Relaxed structures from a DFT study of gaseous Au(PF3); name: (trifluorophosphine)gold

They can include metastable forms and fragments. An ion may have rearranged or come apart. Learned potentials proposed many of the starting structures.

The neutral form of Au(PF3) (1 Au, 3 F and 1 P atoms, doublet), relaxed in ωB97X-D3(BJ):
5
pbc="F F F"
Au -0.866 -1.402 1.574
F -0.953 0.588 -1.091
P 0.005 0.007 -0.007
F 1.136 -0.526 -0.938
F 0.678 1.333 0.463

The cation of Au(PF3) (1 Au, 3 F and 1 P atoms, charge +1, singlet), relaxed in ωB97X-D3(BJ):
5
pbc="F F F"
Au -0.802 -1.324 1.502
F -0.998 0.558 -1.044
P 0.024 0.039 -0.045
F 1.107 -0.575 -0.918
F 0.669 1.301 0.505

The anion of Au(PF3) (1 Au, 3 F and 1 P atoms, charge -1, singlet), relaxed in ωB97X-D3(BJ):
5
pbc="F F F"
Au -0.64 -1.418 1.859
F -0.27 -0.813 -1.078
P 0.447 0.057 0.06
F 1.163 1.021 -1.115
F -0.7 1.153 0.273
